Relaxed surfaces of CsYSe2 (R-3m)

Miller indices refer to the conventional cell with roughly a = 4.2 Å, c = 24.9 Å. A slab's termination, or an adsorbate's site, needn't be the most stable one. Unless it was free, the lattice is the bulk crystal's, which may come from another functional.

A (10-14) slab (5 Cs, 10 Se and 5 Y atoms), relaxed in r2SCAN:
20
Lattice="4.2453 0 0 0 9.6914 0 0 0 29.6127" pbc="T T F"
Cs 2.123 4.014 8.107
Se 0 7.025 8.208
Se 0 1.131 8.716
Y 2.123 8.825 8.739
Se 2.123 8.876 11.487
Y 0 1.184 11.622
Cs 0 5.938 11.615
Se 2.123 3.105 11.871
Se 0 1.043 14.519
Y 2.123 2.986 14.806
Cs 2.123 7.832 14.806
Se 0 4.929 15.094
Se 2.123 2.867 17.741
Cs 0 0.034 17.997
Y 0 4.788 17.991
Se 2.123 6.787 18.125
Se 0 4.841 20.896
Y 2.123 6.838 20.873
Se 0 8.639 21.405
Cs 2.123 1.958 21.505

A (0001) slab (4 Cs, 8 Se and 4 Y atoms), relaxed in r2SCAN:
16
Lattice="4.2453 0 0 0 7.3531 0 0 0 33.1003" pbc="T T F"
Cs 0 0.004 8.556
Se 0 2.449 10.82
Se 2.123 6.118 10.813
Y 2.123 1.243 12.38
Y 0 4.872 12.36
Se 2.123 3.684 13.923
Se 0 7.335 13.919
Cs 2.123 6.137 16.542
Cs 0 2.442 16.559
Se 2.123 1.244 19.181
Se 0 4.894 19.178
Y 2.123 3.707 20.741
Y 0 7.335 20.721
Se 0 2.461 22.287
Se 2.123 6.13 22.28
Cs 2.123 1.222 24.544

A (10-17) slab (12 Cs, 24 Se and 12 Y atoms), relaxed in r2SCAN:
48
Lattice="8.4907 0 0 -2.1227 11.9785 0 0 0 31.7759" pbc="T T F"
Cs 6.367 11.439 8.072
Se -0.002 9.117 9.258
Se 4.247 9.117 9.258
Se 0.005 5.342 9.742
Se 4.24 5.362 9.751
Y 6.371 7.232 9.824
Y 2.12 7.252 9.785
Cs 2.167 2.595 10.595
Cs 6.323 2.592 10.589
Se 6.368 11.925 11.695
Se 2.122 11.919 11.767
Y 0.013 9.998 12.013
Y 4.232 9.997 12.011
Se 2.122 8.025 12.42
Se 6.369 8.033 12.447
Cs 0.003 5.231 13.355
Cs 4.243 5.242 13.366
Se 2.124 2.557 14.345
Se 6.367 2.557 14.33
Y -0.001 0.614 14.582
Y 4.247 0.603 14.587
Se -0.011 10.634 14.834
Se 4.256 10.633 14.833
Cs 2.12 7.9 15.88
Cs 6.371 7.898 15.896
Se 0.011 5.164 16.942
Se 4.235 5.165 16.943
Y 2.124 3.205 17.194
Y 6.367 3.217 17.189
Se -0.001 1.263 17.431
Se 4.246 1.263 17.446
Cs -0.003 10.567 18.421
Cs 4.248 10.557 18.41
Se 2.122 7.765 19.329
Se 6.369 7.773 19.356
Y -0.013 5.8 19.763
Y 4.259 5.801 19.765
Se 6.368 3.879 20.009
Se 2.123 3.873 20.081
Cs -0.044 1.225 21.181
Cs 4.29 1.227 21.186
Y 6.37 8.547 21.991
Y 2.12 8.566 21.952
Se 4.25 10.437 22.025
Se -0.005 10.456 22.034
Se 0.002 6.681 22.518
Se 4.243 6.681 22.518
Cs 2.123 4.359 23.703

A (10-11) slab (8 Cs, 16 Se and 8 Y atoms), relaxed in r2SCAN:
32
Lattice="8.4907 0 0 -2.1227 8.4495 0 0 0 30.9307" pbc="T T F"
Cs -0.008 0.525 7.674
Se 2.099 2.921 8.975
Se 6.39 2.935 8.973
Y 0.006 4.306 10.226
Y 4.238 4.268 10.196
Se 6.355 6.174 10.917
Se 2.137 6.114 10.99
Cs 2.174 0.455 11.61
Cs 6.319 0.461 11.611
Se -0.011 3.249 12.767
Se 4.256 3.254 12.757
Y 2.124 5.036 13.666
Y 6.367 5.057 13.657
Se 0.001 6.739 14.609
Se 4.244 6.729 14.628
Cs -0.003 1.063 15.461
Cs 4.249 1.07 15.47
Se 2.122 3.843 16.322
Se 6.369 3.853 16.303
Y -0.001 5.547 17.265
Y 4.246 5.526 17.274
Se 2.134 7.333 18.164
Se 6.357 7.328 18.174
Cs 2.072 1.678 19.321
Cs 6.417 1.672 19.32
Se -0.014 4.468 19.941
Se 4.258 4.409 20.014
Y 2.117 6.276 20.705
Y 6.375 6.315 20.735
Se 4.223 7.648 21.958
Se 0.023 7.661 21.955
Cs 4.253 1.608 23.257
